Relaxed structures from a DFT study of these cases:
- an O vacancy with added H near the interface of amorphous HfO2 on amorphous InGa3Zn2O8
- an O vacancy near the interface of amorphous HfO2 on amorphous InGa3Zn2O8

They can include metastable forms and reference structures, such as a clean host or a free molecule. Learned potentials proposed many of the starting structures, and made any amorphous part.

A periodic cell (Ga30HHf40In10O159Zn20, charge +3), relaxed in r2SCAN:
260
Lattice="11 0 0 0 11 0 0 0 25.96" pbc="T T T"
O 6.319 8.424 0.019
Ga 0.865 4.943 0.174
O 0.604 1.42 0.469
Ga 1.827 9.41 0.595
O 4.396 10.964 0.661
O 4.534 5.768 0.759
Zn 4.853 1.869 0.945
O 0.503 8.149 0.882
O 3.453 8.485 0.941
O 10.285 5.907 0.959
In 9.703 2.469 1.072
O 7.75 9.974 1.351
O 1.836 5.645 1.645
O 7.217 5.887 1.729
Zn 7.326 0.861 1.772
Zn 7.126 7.998 1.799
In 9.819 9.825 1.903
Zn 5.731 4.587 2.028
O 1.044 10.407 1.999
O 3.198 1.992 2.076
Ga 4.56 9.802 2.127
Ga 1.418 1.34 2.182
O 6.231 2.647 2.173
Zn 2.677 3.872 2.209
Ga 0.498 6.862 2.311
O 9.075 7.822 2.423
O 9.392 0.891 2.499
O 0.794 3.162 2.537
In 3.492 6.824 2.455
O 8.929 3.731 2.566
Ga 8.928 5.618 2.558
O 5.302 8.117 2.859
O 5.822 0.094 3.016
O 1.717 7.909 3.248
O 4.121 4.763 3.254
O 3.394 10.251 3.5
O 10.608 5.837 3.583
Zn 4.129 1.122 3.655
Zn 7.537 2.962 3.653
Ga 1.574 9.745 3.766
Ga 0.28 4.168 4.008
O 1.182 0.806 4.094
O 10.269 9.687 4.167
O 8.182 6.051 4.325
In 10.079 0.871 4.537
Ga 6.747 10.656 4.519
In 9.046 7.942 4.577
O 3.662 6.854 4.703
Ga 5.514 7.841 4.725
O 7.119 8.9 4.775
O 8.004 1.016 4.96
Ga 3.545 4.959 5.02
O 3.676 2.252 5.108
O 10.274 3.031 5.087
O 1.727 4.647 5.107
O 6.657 3.627 5.192
O 1.655 9.349 5.623
Ga 7.304 5.248 5.683
O 5.963 6.463 5.852
Ga 2.753 7.944 5.884
O 5.831 0.249 6.013
In 1.954 1.447 5.95
Zn 5.076 2.944 6.188
O 4.52 8.68 6.266
Zn 10.921 9.383 6.481
O 10.865 0.434 6.592
O 9.704 7.874 6.59
Ga 7.436 1.156 6.759
O 3.926 4.55 6.828
Ga 10.366 3.393 6.883
Zn 1.617 5.116 7.077
Ga 4.663 10.338 7.081
O 3.023 0.183 7.288
O 1.133 2.84 7.299
O 2.059 7.043 7.311
O 8.128 5.204 7.375
O 10.718 5.077 7.518
Zn 5.471 7.284 7.486
O 6.27 2.314 7.577
O 9.063 2.318 7.668
O 8.306 10.753 7.712
Ga 9.496 6.464 7.758
Ga 9.928 0.578 8.235
O 7.169 7.645 8.468
O 0.175 9.83 8.611
O 5.714 10.18 8.624
Ga 2.006 10.36 8.615
In 7.578 3.65 8.704
Ga 7.452 9.43 8.704
Ga 4.133 4.629 8.761
Zn 1.788 2.525 9.011
O 4.449 6.696 8.998
O 3.259 9.097 9.046
O 3.786 2.782 9.127
Ga 2.627 7.221 9.082
Zn 5.462 1.547 9.211
O 5.895 4.639 9.352
O 2.377 5.268 9.387
O 9.833 7.088 9.544
O 1.929 0.656 9.875
O 7.165 2.134 10.033
Ga 10.627 8.723 10.043
O 9.937 0.988 10.08
In 6.386 6.514 10.111
O 8.643 9.457 10.224
O 1.318 7.744 10.342
Ga 4.516 9.771 10.287
O 4.741 0.526 10.663
O 1.365 2.954 10.859
O 8.132 5.297 10.927
Ga 8.295 1.149 10.981
O 5.948 8.723 10.954
Zn 0.546 0.359 11.12
In 3.372 1.992 11.156
Ga 1.933 4.796 11.158
Ga 9.717 6.181 11.174
O 0.066 4.985 11.547
O 3.598 4.071 11.669
Ga 7.535 9.319 11.699
O 0.15 9.475 11.782
O 3.466 9.104 11.925
O 5.657 6.376 12.051
Ga 1.72 8.205 12.127
O 7.37 0.042 12.219
In 10.641 2.909 12.229
O 8.667 2.222 12.428
Zn 7.868 4.08 12.473
Ga 4.911 4.835 12.603
O 2.071 6.374 12.694
Zn 5.062 8.097 12.7
O 10.13 7.042 12.831
H 7.178 7.232 12.759
O 0.38 1.047 12.941
O 3.241 1.109 12.995
O 7.591 8.068 13.066
O 6.185 3.689 13.264
Zn 10.443 10.324 13.444
Zn 3.283 10.23 13.537
O 1.157 3.623 13.577
O 9.504 4.336 13.66
Hf 0.261 5.489 13.743
Hf 7.33 0.991 14.127
O 1.984 8.582 14.07
Hf 1.946 1.895 14.286
O 4.263 5.289 14.322
Zn 9.019 7.449 14.452
O 8.843 10.804 14.543
O 4.842 8.088 14.617
Hf 3.113 6.923 14.678
O 5.7 1.914 15.09
O 6.159 10.534 15.141
O 0.191 10.399 15.188
O 8.555 2.221 15.304
Hf 5.32 3.856 15.298
O 1.592 5.718 15.261
O 2.922 10.954 15.323
O 3.194 2.9 15.544
O 10.056 5.985 15.476
O 7.073 4.967 15.668
Hf 8.956 4.194 15.767
O 0.711 1.815 15.897
O 8.07 8.033 15.98
Hf 9.938 0.81 16.072
Hf 6.16 8.744 16.224
Hf 1.518 9.397 16.202
Hf 4.673 0.582 16.316
O 2.687 7.635 16.57
O 10.962 8.068 16.804
O 10.928 4.053 16.905
Hf 0.625 6.149 17.022
Hf 1.866 2.978 17.224
O 5.286 4.002 17.273
O 4.663 9.71 17.265
O 5.48 7.163 17.41
O 9.882 10.403 17.541
O 5.992 1.118 17.741
O 8.433 4.302 17.702
Hf 9.033 8.505 17.781
O 3.493 1.755 17.873
O 9.588 1.864 17.851
Hf 6.77 5.546 17.877
O 2.085 10.148 17.898
O 2.128 4.856 17.977
O 7.25 9.557 17.961
Hf 3.687 8.055 18.401
O 1.053 1.831 18.697
O 8.172 6.832 18.655
Hf 5.277 2.772 18.919
Hf 10.086 3.655 18.867
O 10.745 5.76 18.852
O 1.714 7.564 19.04
Hf 10.181 0.492 19.238
Hf 6.58 0.007 19.373
Hf 2.701 0.485 19.38
O 6.163 4.674 19.568
O 3.901 6.399 19.59
O 10.094 8.396 19.553
O 6.994 2.079 19.852
Hf 1.804 5.655 19.914
O 4.675 0.958 20.046
O 3.581 9.447 19.951
O 8.486 10.796 20.13
O 8.875 4.521 20.226
O 0.828 10.738 20.19
O 0.739 3.96 20.337
Hf 9.447 6.482 20.437
O 9.893 2.111 20.471
O 4.139 3.453 20.457
Hf 0.86 8.745 20.54
O 6.236 9.824 21.027
O 2.362 1.604 21.175
Hf 4.758 5.337 21.206
Hf 7.627 3.325 21.311
O 0.397 6.771 21.282
O 8.078 7.695 21.329
Hf 0.579 2.365 21.562
O 2.696 5.657 21.726
Hf 4.423 9.077 21.854
Hf 8.176 9.637 21.866
O 5.318 7.213 22.004
O 2.33 8.472 22.041
O 10.313 9.454 21.981
Hf 4.204 2.038 22.057
O 6.634 4.929 22.062
O 9.135 5.698 22.444
O 6.226 2.191 22.512
O 4.219 10.986 22.537
O 4.229 4.014 22.921
O 8.719 2.859 22.955
Hf 7.268 6.697 22.963
Hf 1.689 6.819 23.078
O 0.522 3.521 23.181
O 0.447 0.989 23.279
O 7.267 8.724 23.528
O 8.717 10.807 23.509
Hf 10.708 10.198 23.782
Hf 9.671 4.427 23.899
O 0.442 8.27 24.015
O 4.274 8.939 24.025
O 3.197 1.762 24.068
Hf 7.133 2.221 24.401
O 3.133 6.378 24.415
O 0.345 5.845 24.497
O 5.823 5.996 24.501
Hf 3.956 10.883 24.573
O 6.1 0.341 24.66
Hf 1.292 2.211 24.722
O 8.546 6.556 24.718
Hf 4.17 4.514 24.806
O 1.935 10.395 25.023
O 8.078 3.928 25.116
Hf 7.531 10 25.18
O 5.466 3.041 25.409
Hf 10.23 7.41 25.396
Hf 4.666 7.497 25.378
O 9.625 9.439 25.501
O 10.706 3.556 25.562
O 2.372 3.855 25.604
Zn 7.256 5.51 25.824
O 8.204 1.281 25.913

A periodic cell (Ga30HHf40In10O159Zn20, charge +1), relaxed in r2SCAN:
260
Lattice="11 0 0 0 11 0 0 0 25.96" pbc="T T T"
Ga 0.87 4.859 0.188
O 0.597 1.314 0.345
Ga 1.809 9.344 0.543
O 4.5 5.747 0.728
O 4.29 10.992 0.652
O 0.587 7.995 0.782
O 10.256 5.832 0.945
O 3.455 8.466 0.908
Zn 4.748 1.898 0.973
In 9.695 2.454 1.063
O 7.669 9.972 1.333
Zn 7.252 0.862 1.721
O 1.812 5.504 1.692
O 7.159 5.871 1.688
Zn 7.072 7.973 1.775
In 9.758 9.841 1.823
O 1 10.353 1.915
Ga 1.364 1.29 2.097
O 3.122 2.021 2.149
O 6.2 2.627 2.131
Zn 5.685 4.583 2.069
Ga 4.492 9.78 2.088
Ga 0.481 6.775 2.272
O 9.04 7.799 2.306
O 0.547 3.024 2.352
In 3.442 6.777 2.449
O 9.306 0.883 2.462
Ga 8.872 5.618 2.501
O 8.882 3.731 2.559
Zn 2.591 3.832 2.668
O 5.219 8.084 2.852
O 5.742 0.07 2.998
O 1.672 7.865 3.161
O 4.199 4.896 3.353
O 3.312 10.171 3.455
Zn 7.527 2.872 3.621
O 10.55 5.804 3.562
Zn 4.014 1.017 3.679
Ga 1.473 9.678 3.713
Ga 0.099 4.058 3.847
O 1.142 0.768 4.041
O 10.271 9.659 3.983
O 8.106 6.089 4.232
In 10.051 0.81 4.485
O 1.835 4.232 4.536
In 9.034 7.961 4.466
Ga 6.715 10.671 4.484
Ga 5.437 7.903 4.698
O 7.085 8.908 4.695
O 3.432 6.895 4.844
O 7.987 1.001 4.939
O 10.182 2.971 5.021
O 6.547 3.579 5.074
Ga 3.383 5.048 5.109
O 3.664 1.973 5.249
Ga 7.158 5.22 5.492
O 1.589 9.358 5.578
O 5.871 6.482 5.742
O 5.864 0.238 6.019
In 1.875 1.275 5.99
Ga 2.719 8.043 6.067
Zn 5.023 2.925 6.152
O 4.522 8.719 6.29
O 9.691 7.911 6.444
O 10.77 0.339 6.532
Zn 10.974 9.33 6.644
Ga 7.445 1.129 6.773
Ga 10.378 3.398 6.787
O 3.975 4.544 6.78
Ga 4.708 10.382 7.12
O 7.959 5.179 7.165
O 0.986 2.645 7.311
O 10.505 5.138 7.306
O 3.012 0.057 7.382
Zn 5.574 7.29 7.417
O 6.272 2.325 7.562
O 9.032 2.335 7.6
Ga 9.124 6.585 7.59
O 1.986 7.467 7.661
O 8.277 10.77 7.809
Ga 9.919 0.625 8.195
Zn 0.896 5.926 8.225
O 7.41 7.546 8.283
In 7.584 3.722 8.614
O 0.337 9.861 8.641
O 5.741 10.146 8.614
Ga 4.044 4.703 8.678
Ga 7.459 9.357 8.822
O 4.493 6.774 8.91
Ga 2.145 10.397 8.867
Zn 1.658 2.644 9.027
O 3.657 2.884 9.083
Zn 5.427 1.762 9.193
O 10.182 6.954 9.183
O 5.802 4.637 9.296
Ga 2.8 7.458 9.389
O 2.333 5.488 9.524
O 3.365 9.233 9.578
O 1.895 0.799 9.975
O 9.929 1.05 10.025
Ga 10.693 8.717 9.998
O 7.176 2.318 10.146
In 6.382 6.518 10.052
O 8.916 9.383 10.117
O 8.187 4.98 10.389
O 6.492 8.705 10.512
Ga 4.903 9.869 10.529
O 4.829 0.705 10.613
O 1.3 7.822 10.578
O 1.216 3.143 10.831
Ga 9.605 6.101 10.798
Ga 8.315 1.134 10.937
In 3.328 2.055 11.123
Zn 0.479 0.439 11.176
Ga 1.886 4.887 11.346
O 3.576 4.107 11.618
H 8.986 7.275 11.586
Zn 7.414 3.692 11.743
O 10.955 5.209 11.652
Ga 7.908 9.155 11.692
O 0.036 9.596 11.822
O 5.573 6.454 11.93
O 7.534 10.937 12.126
In 10.553 3.044 12.289
O 4.569 9.324 12.273
O 8.599 2.229 12.422
Ga 4.865 4.93 12.548
Ga 1.169 8.078 12.464
O 2.096 6.327 12.752
O 3.107 1.077 12.901
O 0.261 1.169 12.978
O 6.126 3.726 13.121
Zn 5.764 8.026 13.104
O 7.708 8.25 13.221
O 1.288 3.682 13.488
O 10.701 7.442 13.471
Zn 3.536 10.25 13.517
Zn 10.381 10.388 13.471
O 9.645 4.293 13.784
Hf 0.257 5.525 13.887
O 2.203 8.669 13.968
Hf 7.381 0.927 14.092
Hf 1.931 1.937 14.235
O 4.274 5.277 14.294
Zn 9.066 7.659 14.506
Hf 3.186 6.946 14.648
O 8.841 10.755 14.637
O 4.969 7.914 14.873
O 5.741 1.896 14.991
Hf 5.347 3.841 15.23
O 0.249 10.443 15.168
O 6.171 10.511 15.185
O 8.556 2.182 15.295
O 1.664 5.74 15.333
O 3.014 10.936 15.315
O 3.237 2.871 15.523
O 7.065 4.955 15.641
O 10.046 5.963 15.619
Hf 8.931 4.193 15.738
O 0.728 1.854 15.871
Hf 9.967 0.829 16.081
O 8.06 7.972 16.085
Hf 1.589 9.435 16.156
Hf 4.715 0.61 16.297
Hf 6.197 8.76 16.342
O 2.744 7.692 16.552
O 0.004 8.103 16.799
O 10.977 4.033 16.946
Hf 0.636 6.173 17.049
Hf 1.89 2.99 17.209
O 5.301 3.99 17.219
O 4.71 9.772 17.386
O 9.907 10.406 17.54
O 5.5 7.199 17.564
O 6.044 1.155 17.722
O 8.438 4.291 17.7
Hf 9.091 8.495 17.797
O 3.522 1.768 17.871
O 9.593 1.855 17.855
Hf 6.791 5.557 17.865
O 2.093 10.16 17.874
O 2.162 4.853 17.998
O 7.32 9.575 18.022
Hf 3.688 8.065 18.404
O 1.075 1.82 18.679
O 8.204 6.82 18.678
Hf 10.09 3.651 18.847
Hf 5.288 2.783 18.885
O 10.752 5.758 18.866
O 1.702 7.552 19.014
Hf 10.177 0.476 19.241
Hf 6.579 0.013 19.366
Hf 2.71 0.486 19.356
O 6.14 4.696 19.532
O 3.87 6.412 19.631
O 10.118 8.4 19.575
O 6.994 2.088 19.851
Hf 1.806 5.647 19.913
O 4.689 0.941 20.023
O 3.492 9.437 19.985
O 8.875 4.509 20.222
O 0.834 10.74 20.179
O 8.484 10.816 20.157
O 0.746 3.945 20.317
O 4.159 3.436 20.447
Hf 9.456 6.468 20.435
O 9.89 2.106 20.463
Hf 0.906 8.746 20.538
O 6.232 9.8 21.012
O 2.38 1.595 21.151
Hf 4.748 5.32 21.2
Hf 7.645 3.307 21.312
O 0.406 6.765 21.273
O 8.089 7.685 21.33
Hf 0.586 2.346 21.523
O 2.681 5.613 21.738
Hf 4.419 9.054 21.849
Hf 8.188 9.622 21.856
Hf 4.212 2.018 22.039
O 6.634 4.906 22.041
O 5.326 7.193 21.995
O 10.326 9.468 21.965
O 2.323 8.439 22.075
O 9.133 5.675 22.434
O 6.228 2.155 22.506
O 4.22 10.963 22.518
O 4.234 3.984 22.912
Hf 7.263 6.677 22.948
O 8.697 2.832 22.97
O 0.476 3.504 23.133
Hf 1.654 6.776 23.074
O 0.454 0.954 23.218
O 7.275 8.7 23.521
O 8.726 10.768 23.52
Hf 10.722 10.174 23.781
Hf 9.647 4.407 23.904
O 3.176 1.716 24.032
O 0.354 8.208 23.965
O 4.291 8.917 24.002
Hf 7.099 2.201 24.405
O 3.116 6.37 24.398
O 0.33 5.798 24.509
O 5.806 5.973 24.471
Hf 3.926 10.853 24.551
O 6.069 0.305 24.662
Hf 1.266 2.198 24.659
O 8.523 6.49 24.706
Hf 4.141 4.493 24.8
O 1.912 10.281 24.939
O 8.055 3.887 25.131
Hf 7.513 9.985 25.164
O 5.423 3.009 25.399
Hf 10.204 7.362 25.392
Hf 4.65 7.464 25.358
O 10.686 3.504 25.528
O 2.337 3.829 25.486
O 9.629 9.412 25.538
Zn 7.202 5.463 25.8
O 8.189 1.242 25.88
O 6.302 8.398 25.954

A periodic cell (Ga30HHf40In10O159Zn20, charge +3), relaxed in r2SCAN:
260
Lattice="11 0 0 0 11 0 0 0 25.96" pbc="T T T"
Ga 0.857 4.877 0.188
O 0.588 1.345 0.382
Ga 1.795 9.365 0.547
O 4.489 5.752 0.749
O 4.296 10.992 0.673
O 0.521 8.063 0.845
O 3.431 8.464 0.93
Zn 4.742 1.904 0.958
O 10.248 5.856 0.965
In 9.714 2.446 1.082
O 7.675 9.979 1.322
Zn 7.249 0.849 1.729
O 1.793 5.519 1.703
O 7.151 5.845 1.682
Zn 7.056 7.969 1.753
In 9.76 9.831 1.822
O 1.009 10.373 1.936
Zn 5.66 4.577 2.03
Ga 1.37 1.295 2.115
O 3.118 2.039 2.146
Ga 4.494 9.763 2.099
O 6.189 2.618 2.154
Ga 0.478 6.787 2.296
O 8.989 7.803 2.324
O 0.564 3.03 2.43
In 3.442 6.763 2.446
O 9.312 0.882 2.494
Ga 8.864 5.647 2.487
O 8.948 3.752 2.596
Zn 2.532 3.84 2.704
O 5.242 8.056 2.852
O 5.758 0.041 3.025
O 1.68 7.848 3.215
O 4.193 4.826 3.373
O 3.317 10.177 3.47
Zn 4.021 1.025 3.624
Zn 7.535 2.918 3.561
O 10.516 5.847 3.596
Ga 1.476 9.67 3.711
Ga 0.046 4.081 3.893
O 10.298 9.623 4.002
O 1.14 0.755 4.065
O 8.053 6.095 4.231
In 10.058 0.794 4.508
In 9.045 7.934 4.476
Ga 6.7 10.595 4.515
O 1.772 4.367 4.609
Ga 5.47 7.753 4.686
O 3.529 6.883 4.805
O 7.063 8.835 4.801
O 8.01 0.875 4.987
O 10.186 3.002 5.13
O 6.682 3.51 5.14
Ga 3.425 5.007 5.113
O 3.631 2.064 5.177
Ga 7.277 5.169 5.558
O 1.656 9.392 5.604
O 5.841 6.292 5.781
O 5.807 0.282 6.01
In 1.924 1.154 5.976
Zn 5.222 2.55 5.956
Ga 2.743 8.012 6.014
O 4.545 8.672 6.294
O 9.734 7.844 6.466
O 10.77 0.255 6.556
Zn 0.015 9.266 6.626
Ga 7.523 1.077 6.792
Ga 10.464 3.261 6.918
O 3.458 4.741 6.981
Ga 4.707 10.327 7.111
O 8.233 5.122 7.172
O 1.109 2.511 7.305
O 3.05 0.069 7.447
Zn 5.49 7.237 7.368
Zn 1.627 5.33 7.542
O 1.976 7.307 7.548
O 9.064 2.199 7.622
O 6.316 2.29 7.56
Ga 9.047 6.713 7.72
O 8.276 10.659 7.795
O 10.806 4.808 7.926
Ga 9.932 0.464 8.229
O 7.325 7.53 8.247
In 7.688 3.617 8.619
O 5.726 10.152 8.621
O 0.337 9.813 8.71
Ga 4.108 4.658 8.807
Ga 7.423 9.331 8.8
O 4.469 6.754 8.893
Ga 2.136 10.401 8.913
Zn 1.765 2.604 9.053
Zn 5.439 1.618 9.157
O 3.753 2.83 9.195
O 5.955 4.667 9.335
O 9.993 6.868 9.316
Ga 2.69 7.352 9.323
O 3.327 9.155 9.526
O 2.447 5.422 9.616
Ga 10.465 5.09 9.883
O 9.828 0.906 10.042
In 6.244 6.607 10.023
Ga 10.684 8.531 10.012
O 1.913 0.831 10.057
O 7.106 2.179 10.127
O 8.908 9.219 10.098
O 8.786 4.348 10.321
O 0.663 3.48 10.395
O 6.464 8.685 10.506
Ga 4.832 9.771 10.517
O 1.311 7.771 10.578
O 4.901 0.591 10.665
Ga 8.246 1.052 10.994
Zn 0.395 0.324 11.101
In 3.461 1.88 11.25
Ga 1.859 4.832 11.422
Zn 7.404 3.625 11.597
Ga 7.917 9.106 11.635
O 3.498 3.931 11.68
O 0.043 5.451 11.665
O 5.439 6.441 11.89
O 0.026 9.52 11.852
In 10.328 3.116 12.136
O 7.578 10.784 12.211
O 4.543 9.262 12.266
O 8.43 2.14 12.493
Ga 4.747 4.907 12.541
Ga 1.183 8.007 12.47
O 0.058 1.232 12.771
O 2.212 6.307 12.81
H 8.034 7.021 12.835
O 2.908 0.887 12.95
O 6.22 3.925 12.985
O 7.755 7.926 13.03
Zn 5.649 7.946 13.111
O 1.276 3.627 13.208
O 10.686 7.419 13.487
Zn 10.45 10.409 13.483
Zn 3.556 10.135 13.592
O 9.7 4.24 13.808
Hf 0.286 5.492 13.842
O 2.166 8.601 14.011
Hf 1.603 1.85 14.124
Hf 7.395 0.868 14.152
O 4.343 5.215 14.354
Hf 3.206 6.896 14.712
O 8.957 10.707 14.676
O 5.715 2.003 14.814
O 4.99 7.914 14.893
Zn 9.516 7.703 14.966
O 0.607 10.868 15.047
Hf 5.772 4.003 15.108
O 6.178 10.588 15.229
O 1.695 5.628 15.344
O 8.455 2.148 15.353
O 3.01 2.382 15.514
O 3.343 10.519 15.473
O 7.365 5.048 15.589
O 10.162 5.903 15.644
O 0.337 2.292 15.68
Hf 9.182 4.08 15.853
Hf 9.959 0.878 16.105
O 8.042 8.048 16.065
Hf 1.627 9.476 16.138
Hf 4.6 0.922 16.193
Hf 6.178 8.867 16.427
O 2.715 7.673 16.578
O 10.967 8.125 16.6
O 5.408 3.987 17.067
O 10.998 4.13 17.109
Hf 0.74 6.205 17.105
Hf 1.831 3.008 17.154
O 5.509 7.204 17.53
O 10.099 10.406 17.486
O 5.987 1.221 17.628
O 8.457 4.295 17.727
Hf 6.849 5.613 17.843
Hf 9.108 8.543 17.814
O 4.886 9.774 17.793
O 3.517 1.884 17.897
O 9.54 1.873 17.861
O 2.152 10.126 17.865
O 2.222 4.848 18.007
O 7.44 9.667 17.956
Hf 3.695 8.099 18.437
O 1.053 1.764 18.515
O 8.24 6.868 18.664
Hf 5.281 2.85 18.831
Hf 10.074 3.674 18.935
O 10.768 5.797 18.909
O 1.669 7.532 18.953
Hf 10.114 0.458 19.243
Hf 2.694 0.512 19.334
Hf 6.447 10.995 19.265
O 6.107 4.764 19.462
O 10.159 8.459 19.549
O 3.859 6.479 19.672
O 6.936 2.106 19.812
Hf 1.804 5.642 19.935
O 4.647 0.953 19.996
O 3.286 9.438 20.067
O 8.403 10.826 20.107
O 0.802 10.794 20.164
O 0.759 3.916 20.308
O 8.863 4.554 20.277
O 4.188 3.466 20.443
O 9.895 2.104 20.455
Hf 9.478 6.521 20.466
Hf 0.983 8.79 20.526
O 6.159 9.786 20.943
O 2.366 1.629 21.119
Hf 4.745 5.349 21.208
Hf 7.601 3.296 21.302
O 0.427 6.808 21.267
O 8.068 7.716 21.311
Hf 0.57 2.321 21.557
O 2.671 5.623 21.755
Hf 8.129 9.66 21.817
Hf 4.383 9.071 21.874
O 10.294 9.495 21.937
Hf 4.205 2.037 22.021
O 6.639 4.933 22.011
O 5.303 7.212 22.019
O 2.295 8.461 22.142
O 6.221 2.17 22.507
O 9.152 5.753 22.476
O 4.219 10.988 22.525
O 8.705 2.843 22.932
O 4.235 3.995 22.909
Hf 7.246 6.715 22.951
O 0.485 3.511 23.142
Hf 1.631 6.79 23.091
O 0.442 0.962 23.233
O 7.206 8.742 23.485
O 8.685 10.789 23.498
Hf 10.677 10.179 23.754
Hf 9.656 4.406 23.878
O 3.169 1.743 24.033
O 0.336 8.229 23.981
O 4.27 8.942 24.018
Hf 7.103 2.221 24.409
O 3.092 6.376 24.418
O 0.307 5.817 24.525
O 5.778 5.985 24.471
Hf 3.923 10.882 24.563
O 6.066 0.337 24.685
Hf 1.264 2.204 24.681
O 8.469 6.602 24.736
Hf 4.128 4.499 24.794
O 1.915 10.323 24.963
O 8.039 3.939 25.07
Hf 7.494 9.985 25.149
O 5.424 3.032 25.416
Hf 10.183 7.383 25.404
Hf 4.625 7.477 25.357
O 10.668 3.521 25.538
O 2.322 3.842 25.497
O 9.602 9.439 25.52
Zn 7.191 5.494 25.783
O 8.191 1.298 25.903
O 6.277 8.413 25.952
